Relaxed structures: Imma Zn2SnO4(010) [spinel (110)] on I-42d SiO2(100)

2 cells of Zn2SnO4(010) on 3 of SiO2(100), with [001] along [011]; the film is strained by +4.3% and −1.0% in the plane and −0.9% along its normal. The learned potential PET-MAD placed the film on the substrate, for up to three pairs of terminations. DFT then relaxed up to 6 Å on each side of the interface, with the rest of the substrate held and the rest of the film rigid, and the same atoms of each slab alone.

The interface (224 O, 48 Si, 32 Sn and 64 Zn atoms), relaxed in r2SCAN+rVV10:
368
Lattice="4.8856 7.2981 0 -9.7713 7.2981 0 0 0 57.6" pbc="T T F"
O -0.798 0.757 6.855
O -5.683 8.055 6.855
O -0.798 8.055 6.855
O 1.068 2.741 7.53
O -3.818 10.039 7.53
O 1.068 10.039 7.53
Si -0.168 1.635 7.914
Si -5.054 8.933 7.914
Si -0.168 8.933 7.914
Si -2.716 3.279 8.493
Si 2.17 3.279 8.493
Si -2.716 10.577 8.493
O -1.26 2.753 8.643
O -6.145 10.051 8.643
O -1.26 10.051 8.643
O 0.542 1.015 9.291
O -3.023 4.591 9.313
O 1.863 4.591 9.313
O -4.343 8.313 9.291
O 0.542 8.313 9.291
O -3.023 11.889 9.313
O -6.028 6.358 9.97
O -1.142 6.358 9.97
O 3.744 6.358 9.97
Si -7.282 5.525 10.522
Si -2.396 5.525 10.522
Si 2.49 5.525 10.522
Si -9.73 7.345 10.477
Si -4.845 7.345 10.477
Si 0.041 7.345 10.477
O -8.48 6.47 11.013
O -3.594 6.47 11.013
O 1.292 6.47 11.013
O -0.528 0.913 11.718
O -1.917 4.554 11.711
O 2.968 4.554 11.711
O -5.414 8.211 11.718
O -0.528 8.211 11.718
O -1.917 11.852 11.711
O -3.664 2.737 12.417
O 1.221 2.737 12.417
O -3.664 10.035 12.417
Si 0 1.825 12.944
Si -2.443 3.649 12.944
Si 2.443 3.649 12.944
Si -4.886 9.123 12.944
Si 0 9.123 12.944
Si -2.443 10.947 12.944
O -1.221 2.737 13.471
O -6.107 10.035 13.471
O -1.221 10.035 13.471
O 0.527 0.912 14.165
O -2.97 4.561 14.165
O 1.916 4.561 14.165
O -4.358 8.21 14.165
O 0.527 8.21 14.165
O -2.97 11.859 14.165
O -6.107 6.386 14.86
O -1.221 6.386 14.86
O 3.664 6.386 14.86
Si 0 0 15.387
Si -7.328 5.474 15.387
Si -2.443 5.474 15.387
Si 2.443 5.474 15.387
Si -4.886 7.298 15.387
Si 0 7.298 15.387
O -8.55 6.386 15.914
O -3.664 6.386 15.914
O 1.221 6.386 15.914
O -0.527 0.912 16.608
O -1.916 4.561 16.608
O 2.97 4.561 16.608
O -5.413 8.21 16.608
O -0.527 8.21 16.608
O -1.916 11.859 16.608
O -3.664 2.737 17.302
O 1.221 2.737 17.302
O -3.664 10.035 17.302
Si 0 1.825 17.829
Si -2.443 3.649 17.829
Si 2.443 3.649 17.829
Si -4.886 9.123 17.829
Si 0 9.123 17.829
Si -2.443 10.947 17.829
O -1.221 2.737 18.357
O -6.107 10.035 18.357
O -1.221 10.035 18.357
O 0.527 0.912 19.051
O -2.97 4.561 19.051
O 1.916 4.561 19.051
O -4.358 8.21 19.051
O 0.527 8.21 19.051
O -2.97 11.859 19.051
O -6.107 6.386 19.745
O -1.221 6.386 19.745
O 3.664 6.386 19.745
Si 0 0 20.272
Si -7.328 5.474 20.272
Si -2.443 5.474 20.272
Si 2.443 5.474 20.272
Si -4.886 7.298 20.272
Si 0 7.298 20.272
O -8.543 6.391 20.787
O -3.665 6.383 20.81
O 1.219 6.38 20.797
O 2.926 4.515 21.483
O -1.779 4.609 21.452
O -5.493 8.183 21.47
O -0.413 8.301 21.475
O -1.995 11.781 21.46
O -0.506 0.827 21.57
O -3.708 3.089 22.129
O 1.232 2.61 22.24
O -3.639 9.794 22.246
Si 0.082 9.313 22.637
Si -2.362 3.786 22.708
Si -7.344 10.883 22.707
Si -2.502 10.853 22.68
Si -0.031 1.768 22.801
Si -4.949 8.995 22.753
O -1.267 2.719 23.203
O -1.214 10.063 23.231
O -6.089 10.023 23.252
O 1.834 4.492 23.912
O -2.659 4.819 23.907
O -4.615 7.94 23.926
O 0.788 8.561 23.866
O -3.103 11.759 23.859
O 0.424 0.996 24.163
O 3.74 6.269 24.314
O -1.219 7.032 24.5
O -5.965 5.803 24.862
Si 2.421 5.562 24.956
Si -2.138 5.819 25.069
Si 0.127 7.746 25.097
Si -4.921 6.988 25.201
Si -2.509 12.4 25.221
Si -4.902 14.392 25.162
O 1.282 6.627 25.404
O -3.595 13.545 25.618
O -3.497 6.422 25.732
O -1.207 5.046 26.117
O 2.938 4.811 26.32
O -5.614 7.878 26.371
O -0.213 8.696 26.356
O -2.403 11.276 26.367
O 4.18 7.523 26.591
Sn -1.251 10.052 27.444
O -4.722 4.183 27.722
Sn 3.282 6.162 27.724
Sn -0.346 4.62 27.791
O -1.461 2.916 27.889
O -2.783 8.717 27.85
Sn -4.839 8.762 27.889
O 1.202 5.939 28.056
O -5.344 10.628 28.257
Zn -3.241 3.197 28.379
O -4.629 13.112 29.029
O -6.789 8.649 29.149
O 0.259 9.116 29.114
Zn -5.344 5.312 29.229
O -1.567 5.553 29.15
O -4.48 7.212 29.241
O 0.634 3.586 29.346
Zn -2.422 7.335 29.287
O 2.97 7.385 29.329
O -1.96 10.953 29.3
Zn -0.762 1.873 29.374
Zn -8.083 7.185 29.362
Zn 0.886 7.301 29.443
Zn -7.135 10.633 29.385
Zn -3.879 11.166 29.417
O 0.421 0.804 30.645
O -6.762 6.309 30.602
O -1.845 2.833 30.735
O -4.445 4.397 30.712
Sn -0.694 10.024 30.704
Sn -0.749 4.52 30.773
O 3.097 4.637 30.824
Sn 4.13 6.411 30.768
Sn -5.641 8.028 30.786
O -1.836 8.3 30.889
O -4.522 9.784 30.869
O 0.43 6.205 30.99
Zn 0.987 1.732 32.346
Zn -2.483 1.899 32.32
O 0.447 3.683 32.327
Zn -3.86 5.295 32.323
O -1.863 5.358 32.324
Zn 1.726 5.394 32.323
O 3.015 7.175 32.325
O -4.47 7.287 32.318
Zn -0.716 7.261 32.341
O -6.77 8.949 32.29
Zn -3.157 9.066 32.279
O 0.412 9.149 32.294
O -1.882 10.792 32.314
Zn -5.584 10.88 32.304
Zn -2.423 12.738 32.334
O -4.459 12.814 32.263
O 3.027 4.616 33.743
O 0.419 6.211 33.743
O -1.859 8.265 33.743
O -4.467 9.86 33.743
Sn -0.719 4.501 33.85
Sn 4.166 6.325 33.849
Sn -5.605 8.15 33.85
Sn -0.72 9.974 33.849
O 0.418 0.738 33.955
O -1.86 2.792 33.956
O -4.467 4.387 33.955
O -6.745 6.441 33.956
Zn -0.722 1.764 35.394
Zn -3.164 3.591 35.394
O 0.42 3.661 35.394
Zn 2.442 3.674 35.394
O -1.872 5.336 35.394
Zn -5.608 5.413 35.394
Zn -8.049 7.24 35.394
Zn 1.003 7.154 35.394
O 3.027 7.165 35.394
O -4.465 7.311 35.394
Zn -2.443 7.323 35.394
O -6.758 8.985 35.394
O 0.43 9.139 35.394
Zn -3.882 10.803 35.394
O -1.859 10.815 35.394
O -4.455 12.788 35.394
O 0.419 0.738 36.833
O -1.859 2.792 36.832
O -4.467 4.387 36.833
O -6.745 6.441 36.832
Sn -0.72 4.501 36.938
Sn 4.166 6.325 36.939
Sn -5.605 8.15 36.938
Sn -0.719 9.974 36.939
O 3.026 4.617 37.045
O 0.418 6.212 37.044
O -1.86 8.266 37.045
O -4.467 9.861 37.044
Zn 1.003 1.68 38.483
Zn -2.443 1.849 38.483
O 0.43 3.666 38.483
Zn -3.882 5.329 38.483
O -1.859 5.341 38.483
Zn 1.722 5.415 38.483
Zn -7.329 5.498 38.483
Zn -0.722 7.238 38.483
O 3.014 7.16 38.483
O -4.455 7.315 38.483
O -6.744 8.99 38.483
Zn -3.164 9.064 38.483
O 0.42 9.135 38.483
O -1.872 10.809 38.483
Zn -5.608 10.887 38.483
O -4.465 12.784 38.483
O 3.027 4.616 39.921
O 0.419 6.211 39.922
O -1.859 8.265 39.921
O -4.467 9.86 39.922
Sn -0.719 4.501 40.028
Sn 4.166 6.325 40.028
Sn -5.605 8.15 40.028
Sn -0.72 9.974 40.028
O 0.418 0.738 40.133
O -1.86 2.792 40.134
O -4.467 4.387 40.133
O -6.745 6.441 40.134
Zn -0.722 1.764 41.572
Zn -3.164 3.591 41.572
O 0.42 3.661 41.572
Zn 2.442 3.674 41.572
O -1.872 5.336 41.572
Zn -5.608 5.413 41.572
Zn -8.049 7.24 41.572
Zn 1.003 7.154 41.573
O 3.027 7.165 41.572
O -4.465 7.311 41.572
Zn -2.443 7.323 41.572
O -6.758 8.985 41.572
O 0.43 9.139 41.572
Zn -3.882 10.803 41.573
O -1.859 10.815 41.572
O -4.455 12.788 41.572
O 0.419 0.738 43.011
O -1.859 2.792 43.01
O -4.467 4.387 43.011
O -6.745 6.441 43.01
Sn -0.72 4.501 43.117
Sn 4.166 6.325 43.117
Sn -5.605 8.15 43.117
Sn -0.719 9.974 43.117
O 3.026 4.617 43.223
O 0.418 6.212 43.222
O -1.86 8.266 43.223
O -4.467 9.861 43.222
Zn 1.003 1.68 44.661
Zn -2.443 1.849 44.661
O 0.43 3.666 44.661
Zn -3.882 5.329 44.661
O -1.859 5.341 44.661
Zn 1.722 5.415 44.661
Zn -7.329 5.498 44.661
Zn -0.722 7.238 44.661
O 3.014 7.16 44.661
O -4.455 7.315 44.661
O -6.744 8.99 44.661
Zn -3.164 9.064 44.661
O 0.42 9.135 44.661
O -1.872 10.809 44.661
Zn -5.608 10.887 44.661
O -4.465 12.784 44.661
O 3.027 4.616 46.099
O 0.419 6.211 46.1
O -1.859 8.265 46.099
O -4.467 9.86 46.1
Sn -0.719 4.501 46.206
Sn 4.166 6.325 46.206
Sn -5.605 8.15 46.206
Sn -0.72 9.974 46.206
O 0.419 0.743 46.283
O -1.863 2.787 46.284
O -4.466 4.392 46.283
O -6.749 6.436 46.284
Zn -0.721 1.765 47.687
Zn -3.163 3.591 47.69
Zn 2.388 3.617 47.652
O -1.905 5.287 47.74
Zn -5.606 5.414 47.687
Zn -8.049 7.24 47.69
Zn 1.058 7.208 47.653
Zn -2.498 7.266 47.652
O -6.79 8.936 47.74
O 0.466 9.189 47.74
Zn -3.827 10.857 47.653
O -4.42 12.839 47.74
O 0.374 3.612 47.75
O 3.072 7.214 47.751
O -4.512 7.261 47.75
O -1.813 10.863 47.751
O 0.442 0.765 49.198
O -1.883 2.763 49.199
O -4.444 4.414 49.198
O 3.029 4.636 49.204
O 0.416 6.188 49.203
O -6.769 6.412 49.199
O -1.856 8.284 49.204
O -4.469 9.837 49.203
Sn -0.768 4.477 49.388
Sn 4.215 6.346 49.388
Sn -5.654 8.127 49.388
Sn -0.67 9.995 49.388
Zn 1.253 2.1 50.296
Zn -3.632 5.749 50.296
Zn 2.196 8.723 50.296
Zn -2.69 12.372 50.296
Zn -0.718 7.237 50.448
Zn -5.604 10.886 50.448
Zn 1.723 5.412 50.492
Zn -3.163 9.061 50.492
O 0.604 3.827 50.732
O -1.793 5.623 50.718
O 2.84 6.995 50.731
O -4.281 7.476 50.732
O 0.355 8.852 50.718
O -6.679 9.272 50.718
O -2.045 10.644 50.731
O -4.53 12.501 50.718

The strained slab of Imma Zn2SnO4(010) [spinel (110)] alone (128 O, 32 Sn and 64 Zn atoms), relaxed in r2SCAN+rVV10:
224
Lattice="4.8856 7.2981 0 -9.7713 7.2981 0 0 0 38.4" pbc="T T F"
O 2.962 4.539 7.624
O 0.519 6.314 7.624
O -1.924 8.188 7.623
O -4.366 9.963 7.623
O 0.2 0.434 7.706
O -1.604 3.12 7.707
O -4.686 4.083 7.707
O -6.489 6.77 7.707
Sn -0.485 4.717 7.864
Sn 3.967 6.136 7.864
Sn -5.371 8.366 7.864
Sn -0.919 9.785 7.864
Zn -3.145 3.602 9.039
Zn -8.031 7.251 9.039
Zn -0.702 1.778 9.099
Zn -5.587 5.427 9.1
O 0.514 3.685 9.344
O -1.843 5.39 9.292
Zn 0.973 7.159 9.349
O 2.968 7.169 9.342
O -4.372 7.334 9.344
Zn -2.377 7.343 9.349
O -6.728 9.039 9.292
O 0.438 9.113 9.292
Zn -3.912 10.808 9.348
O -1.917 10.818 9.342
Zn -7.263 10.992 9.349
O -4.447 12.761 9.292
O 0.463 0.787 10.609
O -1.868 2.769 10.61
O -4.422 4.436 10.609
O -6.754 6.418 10.61
Sn -0.754 4.459 10.842
Sn 4.234 6.395 10.842
Sn -5.639 8.108 10.842
Sn -0.651 10.044 10.842
O 3.089 4.676 10.96
O 0.392 6.179 10.959
O -1.797 8.324 10.96
O -4.493 9.828 10.959
Zn 1.004 1.675 12.328
Zn -2.408 1.881 12.328
Zn -3.882 5.324 12.327
Zn 1.74 5.428 12.344
Zn -7.294 5.531 12.328
Zn -3.146 9.077 12.344
O 0.429 3.658 12.362
O -1.871 5.326 12.366
O 3.051 7.196 12.361
O -4.456 7.307 12.362
Zn -0.703 7.252 12.365
O -6.757 8.975 12.366
O 0.466 9.177 12.366
O -1.834 10.846 12.361
Zn -5.588 10.901 12.365
O -4.419 12.827 12.366
O 3.044 4.631 13.79
O 0.436 6.226 13.791
O -1.842 8.28 13.79
O -4.45 9.875 13.791
Sn -0.702 4.515 13.898
Sn 4.183 6.34 13.897
Sn -5.588 8.164 13.898
Sn -0.703 9.989 13.897
O 0.435 0.752 14.003
O -1.842 2.806 14.004
O -4.45 4.401 14.003
O -6.728 6.455 14.004
Zn -0.705 1.778 15.442
Zn -3.147 3.605 15.442
O 0.437 3.676 15.442
Zn 2.459 3.688 15.442
O -1.855 5.35 15.441
Zn -5.59 5.428 15.442
Zn 1.021 7.168 15.442
O 3.044 7.18 15.442
Zn -8.032 7.254 15.442
O -4.448 7.325 15.442
Zn -2.426 7.337 15.442
O -6.741 8.999 15.441
O 0.448 9.153 15.441
Zn -3.865 10.817 15.442
O -1.842 10.829 15.442
O -4.438 12.802 15.441
O 0.436 0.752 16.88
O -1.842 2.806 16.879
O -4.45 4.401 16.88
O -6.728 6.455 16.879
Sn -0.703 4.515 16.986
Sn 4.183 6.34 16.987
Sn -5.588 8.164 16.986
Sn -0.702 9.989 16.987
O 3.043 4.631 17.093
O 0.435 6.226 17.092
O -1.842 8.28 17.093
O -4.45 9.875 17.092
Zn 1.02 1.694 18.531
Zn -2.426 1.864 18.531
O 0.448 3.68 18.53
Zn -3.865 5.343 18.531
O -1.842 5.355 18.531
Zn 1.739 5.429 18.531
Zn -7.312 5.513 18.531
O 3.031 7.175 18.53
O -4.438 7.329 18.53
Zn -0.705 7.252 18.531
O -6.727 9.004 18.531
Zn -3.147 9.079 18.531
O 0.437 9.149 18.531
O -1.855 10.824 18.53
Zn -5.59 10.901 18.531
O -4.448 12.798 18.531
O 3.044 4.631 19.968
O 0.436 6.226 19.969
O -1.842 8.28 19.968
O -4.45 9.875 19.969
Sn -0.702 4.515 20.076
Sn 4.183 6.34 20.075
Sn -5.588 8.164 20.076
Sn -0.703 9.989 20.075
O 0.435 0.752 20.181
O -1.842 2.806 20.182
O -4.45 4.401 20.181
O -6.728 6.455 20.182
Zn -0.705 1.778 21.62
Zn -3.147 3.605 21.62
O 0.437 3.676 21.62
Zn 2.459 3.688 21.62
O -1.855 5.35 21.619
Zn -5.59 5.428 21.62
Zn 1.021 7.168 21.62
O 3.044 7.18 21.62
Zn -8.032 7.254 21.62
O -4.448 7.325 21.62
Zn -2.426 7.337 21.62
O -6.741 8.999 21.619
O 0.448 9.153 21.619
Zn -3.865 10.817 21.62
O -1.842 10.829 21.62
O -4.438 12.802 21.619
O 0.436 0.752 23.058
O -1.842 2.806 23.058
O -4.45 4.401 23.058
O -6.728 6.455 23.058
Sn -0.703 4.515 23.164
Sn 4.183 6.34 23.165
Sn -5.588 8.164 23.164
Sn -0.702 9.989 23.165
O 3.043 4.631 23.271
O 0.435 6.226 23.27
O -1.842 8.28 23.271
O -4.45 9.875 23.27
Zn 1.02 1.694 24.709
Zn -2.426 1.864 24.709
O 0.448 3.68 24.709
Zn -3.865 5.343 24.709
O -1.842 5.355 24.709
Zn 1.739 5.429 24.709
Zn -7.312 5.513 24.709
O 3.031 7.175 24.708
O -4.438 7.329 24.709
Zn -0.705 7.252 24.709
O -6.727 9.004 24.709
Zn -3.147 9.079 24.709
O 0.437 9.149 24.709
O -1.855 10.824 24.708
Zn -5.59 10.901 24.709
O -4.448 12.798 24.709
O 3.044 4.631 26.147
O 0.436 6.226 26.147
O -1.842 8.28 26.147
O -4.45 9.875 26.147
O 0.437 0.757 26.33
O -1.846 2.802 26.332
O -4.449 4.406 26.33
Sn -0.702 4.515 26.254
Sn 4.183 6.34 26.253
O -6.732 6.451 26.332
Sn -5.588 8.164 26.254
Sn -0.703 9.989 26.253
Zn -0.704 1.779 27.735
Zn -3.146 3.605 27.738
Zn 2.405 3.631 27.699
Zn -5.589 5.428 27.735
Zn 1.075 7.222 27.701
Zn -8.032 7.254 27.738
Zn -2.481 7.28 27.699
Zn -3.81 10.872 27.701
O 0.391 3.626 27.798
O -1.888 5.301 27.787
O 3.089 7.228 27.798
O -4.495 7.275 27.798
O -6.773 8.95 27.787
O 0.483 9.204 27.788
O -1.796 10.877 27.798
O -4.403 12.853 27.788
O 0.459 0.78 29.246
O -1.866 2.777 29.246
O -4.427 4.429 29.246
O -6.752 6.426 29.246
O 3.046 4.65 29.251
O 0.433 6.203 29.25
O -1.839 8.299 29.251
O -4.452 9.852 29.25
Sn -0.751 4.492 29.436
Sn 4.232 6.361 29.436
Sn -5.637 8.141 29.436
Sn -0.653 10.01 29.436
Zn 1.27 2.114 30.343
Zn -3.615 5.763 30.343
Zn 2.213 8.738 30.343
Zn -2.673 12.386 30.343
Zn 1.74 5.426 30.539
Zn -0.701 7.252 30.495
Zn -3.146 9.075 30.539
Zn -5.587 10.901 30.495
O 0.621 3.842 30.779
O -1.776 5.637 30.765
O 2.857 7.009 30.779
O -4.264 7.491 30.779
O 0.373 8.867 30.766
O -6.662 9.286 30.765
O -2.028 10.658 30.779
O -4.513 12.516 30.766

The interface (224 O, 48 Si, 32 Sn and 64 Zn atoms), relaxed in r2SCAN+rVV10:
368
Lattice="4.8856 7.2981 0 -9.7713 7.2981 0 0 0 57.6" pbc="T T F"
O -0.798 0.757 6.963
O -5.683 8.055 6.963
O -0.798 8.055 6.963
O 1.068 2.741 7.637
O -3.818 10.039 7.637
O 1.068 10.039 7.637
Si -0.168 1.635 8.022
Si -5.054 8.933 8.022
Si -0.168 8.933 8.022
Si -2.716 3.279 8.601
Si 2.17 3.279 8.601
Si -2.716 10.577 8.601
O -1.26 2.753 8.75
O -6.145 10.051 8.75
O -1.26 10.051 8.75
O 0.542 1.015 9.399
O -3.023 4.591 9.421
O 1.863 4.591 9.421
O -4.343 8.313 9.399
O 0.542 8.313 9.399
O -3.023 11.889 9.421
O -6.028 6.358 10.078
O -1.142 6.358 10.078
O 3.744 6.358 10.078
Si -7.282 5.525 10.63
Si -2.396 5.525 10.63
Si 2.49 5.525 10.63
Si -9.73 7.345 10.585
Si -4.845 7.345 10.585
Si 0.041 7.345 10.585
O -8.48 6.47 11.121
O -3.594 6.47 11.121
O 1.292 6.47 11.121
O -0.528 0.913 11.826
O -1.917 4.554 11.818
O 2.968 4.554 11.818
O -5.414 8.211 11.826
O -0.528 8.211 11.826
O -1.917 11.852 11.818
O -3.664 2.737 12.524
O 1.221 2.737 12.524
O -3.664 10.035 12.524
Si 0 1.825 13.052
Si -2.443 3.649 13.052
Si 2.443 3.649 13.052
Si -4.886 9.123 13.052
Si 0 9.123 13.052
Si -2.443 10.947 13.052
O -1.221 2.737 13.579
O -6.107 10.035 13.579
O -1.221 10.035 13.579
O 0.527 0.912 14.273
O -2.97 4.561 14.273
O 1.916 4.561 14.273
O -4.358 8.21 14.273
O 0.527 8.21 14.273
O -2.97 11.859 14.273
O -6.107 6.386 14.967
O -1.221 6.386 14.967
O 3.664 6.386 14.967
Si 0 0 15.494
Si -7.328 5.474 15.494
Si -2.443 5.474 15.494
Si 2.443 5.474 15.494
Si -4.886 7.298 15.494
Si 0 7.298 15.494
O -8.55 6.386 16.021
O -3.664 6.386 16.021
O 1.221 6.386 16.021
O -0.527 0.912 16.716
O -1.916 4.561 16.716
O 2.97 4.561 16.716
O -5.413 8.21 16.716
O -0.527 8.21 16.716
O -1.916 11.859 16.716
O -3.664 2.737 17.41
O 1.221 2.737 17.41
O -3.664 10.035 17.41
Si 0 1.825 17.937
Si -2.443 3.649 17.937
Si 2.443 3.649 17.937
Si -4.886 9.123 17.937
Si 0 9.123 17.937
Si -2.443 10.947 17.937
O -1.221 2.737 18.464
O -6.107 10.035 18.464
O -1.221 10.035 18.464
O 0.527 0.912 19.159
O -2.97 4.561 19.159
O 1.916 4.561 19.159
O -4.358 8.21 19.159
O 0.527 8.21 19.159
O -2.97 11.859 19.159
O -6.107 6.386 19.853
O -1.221 6.386 19.853
O 3.664 6.386 19.853
Si 0 0 20.38
Si -7.328 5.474 20.38
Si -2.443 5.474 20.38
Si 2.443 5.474 20.38
Si -4.886 7.298 20.38
Si 0 7.298 20.38
O -8.546 6.384 20.923
O -3.659 6.376 20.902
O 1.219 6.377 20.89
O -1.946 4.381 21.442
O -1.785 11.826 21.5
O -0.655 0.801 21.621
O 2.819 4.45 21.561
O -5.259 8.19 21.684
O -0.342 8.225 21.691
O 1.292 2.272 22.234
O -3.663 10.203 22.236
Si -7.429 10.704 22.687
O -3.63 2.789 22.822
Si -4.803 9.235 22.841
Si -2.376 11.02 22.761
Si -0.082 1.665 22.859
Si -2.314 3.745 22.874
Si -0.012 9.093 23.035
O -1.084 2.82 23.32
O -6.099 10.061 23.27
O -1.287 10.018 23.369
O -2.357 5.059 23.799
O -2.766 12.134 23.85
O 1.654 4.117 23.956
O 0.083 0.762 24.185
O -4.281 8.713 24.281
O 3.665 5.789 24.361
O 0.176 8.146 24.35
O -6.376 7.191 24.489
Si -7.181 5.865 24.986
Si 2.41 4.999 25.058
O -3.973 6.443 25.247
Si -5.182 14.14 25.18
Si -2.697 5.483 25.32
Si -5.012 7.658 25.29
O 1.237 6.049 25.486
Si 0.102 7.199 25.655
O -3.705 13.655 25.672
O -1.387 6.478 25.816
O -3.089 4.079 26.044
O -6.281 5.24 26.153
O 2.895 4.392 26.46
O 3.799 7.185 26.577
O -5.361 8.249 26.802
O 0.698 7.794 27.08
Zn -4.766 4.379 27.261
Zn -6.457 9.957 27.342
Zn -2.187 3.093 27.492
O -0.743 4.382 27.486
Zn 2.089 6.166 27.474
O -1.032 9.986 27.458
O -3.746 11.6 27.525
Zn 0.206 0.823 27.674
O 1.465 2.242 27.667
Zn -7.307 5.773 27.685
O -3.487 5.987 27.751
Zn -2.854 9.964 27.827
Zn -1.603 6.01 27.965
O -1.068 1.878 28.776
O -3.606 3.289 28.818
Sn 0.372 3.48 28.827
O -8.558 6.852 28.807
Sn -4.666 7.086 28.84
Sn 0.063 8.966 28.773
O -5.885 5.453 28.939
Sn -4.761 12.411 28.994
O 1.443 5.266 29.055
O -3.639 8.808 29.113
O -5.959 10.81 29.11
O -1.023 7.302 29.196
Zn -2.982 4.324 30.443
O -0.934 4.351 30.409
O 3.886 6.139 30.413
O -5.899 7.944 30.38
O 1.262 8.135 30.374
Zn 3.242 8.236 30.429
O 1.297 2.64 30.514
Zn 0.189 6.247 30.506
O -3.595 6.3 30.529
Zn -7.896 7.965 30.456
Zn -4.83 9.798 30.539
O -1.025 9.794 30.462
O -3.599 11.716 30.536
Zn -1.56 11.728 30.546
Zn 2.577 4.408 30.564
Zn -2.315 8.047 30.584
O 1.27 5.201 31.92
O -0.97 7.269 31.947
O -3.659 8.842 31.932
O -5.891 10.923 31.931
Sn 0.101 3.497 31.988
Sn -4.775 7.116 31.996
Sn 0.151 8.982 31.971
Sn -4.745 12.629 32.019
O -1.025 1.782 32.099
O -3.605 3.386 32.091
O -5.917 5.43 32.145
O -8.508 7.037 32.093
Zn 0.123 0.763 33.544
Zn -2.319 2.589 33.544
O 1.265 2.66 33.544
O -1.027 4.334 33.544
Zn -4.763 4.412 33.544
Zn -7.204 6.238 33.544
Zn 1.848 6.152 33.544
O 3.872 6.164 33.544
O -3.62 6.309 33.544
Zn -1.599 6.322 33.544
O -5.913 7.983 33.544
O 1.275 8.138 33.544
Zn -3.037 9.801 33.544
O -1.014 9.813 33.544
Zn -6.484 9.971 33.544
O -3.61 11.787 33.544
O -1.014 1.79 34.982
O -3.622 3.385 34.983
O -5.9 5.439 34.982
O -8.507 7.034 34.983
Sn 0.125 3.499 35.089
Sn -4.76 7.148 35.089
Sn 0.126 8.973 35.089
Sn -4.76 12.622 35.089
O 1.263 5.21 35.194
O -1.015 7.264 35.195
O -3.622 8.859 35.194
O -5.9 10.913 35.195
O 1.275 2.664 36.633
Zn -3.037 4.328 36.634
O -1.014 4.34 36.633
Zn 2.567 4.414 36.634
Zn 0.123 6.236 36.634
O 3.859 6.159 36.633
O -3.61 6.313 36.633
Zn -7.923 7.977 36.634
O -5.899 7.989 36.633
Zn -2.319 8.063 36.634
O 1.265 8.134 36.634
Zn 3.287 8.146 36.633
O -1.027 9.808 36.633
Zn -4.763 9.885 36.634
O -3.62 11.783 36.634
Zn -1.599 11.795 36.633
O 1.264 5.21 38.072
O -1.014 7.264 38.071
O -3.622 8.859 38.072
O -5.9 10.913 38.071
Sn 0.126 3.499 38.178
Sn -4.76 7.149 38.178
Sn 0.125 8.973 38.178
Sn -4.76 12.622 38.178
O -1.015 1.791 38.285
O -3.622 3.386 38.284
O -5.9 5.44 38.285
O -8.508 7.035 38.284
Zn 0.123 0.763 39.723
Zn -2.319 2.589 39.723
O 1.265 2.66 39.723
O -1.027 4.334 39.722
Zn -4.763 4.412 39.723
Zn -7.204 6.238 39.723
Zn 1.848 6.152 39.723
O 3.872 6.164 39.722
O -3.62 6.309 39.723
Zn -1.599 6.322 39.722
O -5.913 7.983 39.722
O 1.275 8.138 39.722
Zn -3.037 9.801 39.723
O -1.014 9.813 39.722
Zn -6.484 9.971 39.722
O -3.61 11.787 39.722
O -1.014 1.79 41.16
O -3.622 3.385 41.161
O -5.9 5.439 41.16
O -8.507 7.034 41.161
Sn 0.125 3.499 41.267
Sn -4.76 7.148 41.267
Sn 0.126 8.973 41.267
Sn -4.76 12.622 41.267
O 1.263 5.21 41.373
O -1.015 7.264 41.374
O -3.622 8.859 41.373
O -5.9 10.913 41.374
O 1.275 2.664 42.811
Zn -3.037 4.328 42.812
O -1.014 4.34 42.812
Zn 2.567 4.414 42.812
Zn 0.123 6.236 42.812
O 3.859 6.159 42.811
O -3.61 6.313 42.811
Zn -7.923 7.977 42.812
O -5.899 7.989 42.812
Zn -2.319 8.063 42.812
O 1.265 8.134 42.812
Zn 3.287 8.146 42.812
O -1.027 9.808 42.811
Zn -4.763 9.885 42.812
O -3.62 11.783 42.812
Zn -1.599 11.795 42.812
O 1.264 5.21 44.25
O -1.014 7.264 44.249
O -3.622 8.859 44.25
O -5.9 10.913 44.249
Sn 0.126 3.499 44.356
Sn -4.76 7.149 44.356
Sn 0.125 8.973 44.356
Sn -4.76 12.622 44.356
O -1.015 1.791 44.463
O -3.622 3.386 44.462
O -5.9 5.44 44.463
O -8.508 7.035 44.462
Zn 0.125 0.763 45.891
Zn -2.317 2.588 45.91
O 1.293 2.683 45.887
Zn -4.76 4.412 45.891
O -1.009 4.356 45.891
Zn 1.829 6.127 45.929
O 3.844 6.141 45.887
Zn -7.203 6.237 45.91
O -3.592 6.332 45.887
Zn -1.578 6.344 45.929
O -5.895 8.005 45.891
O 1.26 8.116 45.891
Zn -3.057 9.777 45.929
O -1.042 9.79 45.887
Zn -6.464 9.993 45.929
O -3.626 11.765 45.891
O -0.974 1.831 47.299
O -3.661 3.342 47.299
O -5.859 5.48 47.299
O -8.547 6.991 47.299
Sn 0.173 3.549 47.414
Sn -4.713 7.198 47.414
Sn 0.078 8.921 47.414
Sn -4.807 12.57 47.414
O 1.29 5.244 47.642
O -1.042 7.228 47.642
O -3.596 8.893 47.642
O -5.927 10.877 47.642
Zn -3.085 4.318 48.92
O -1.09 4.343 48.913
Zn -7.971 7.967 48.92
O -5.975 7.992 48.913
O 1.342 8.128 48.911
Zn 3.338 8.151 48.921
O -3.543 11.777 48.911
Zn -1.548 11.8 48.921
O 1.276 2.624 48.962
O 3.861 6.197 48.962
O -3.61 6.273 48.962
O -1.024 9.846 48.962
Zn 0.127 6.235 49.149
Zn -4.759 9.884 49.149
Zn 2.569 4.41 49.204
Zn -2.316 8.059 49.204
Sn -0.086 3.303 50.392
Sn -4.971 6.952 50.392
Sn 0.339 9.166 50.391
Sn -4.547 12.815 50.391
O 1.037 4.899 50.534
O -0.783 7.567 50.53
O -3.849 8.548 50.534
O -5.669 11.216 50.53
O -1.092 1.704 50.631
O -3.545 3.469 50.63
O -5.978 5.353 50.631
O -8.43 7.118 50.63
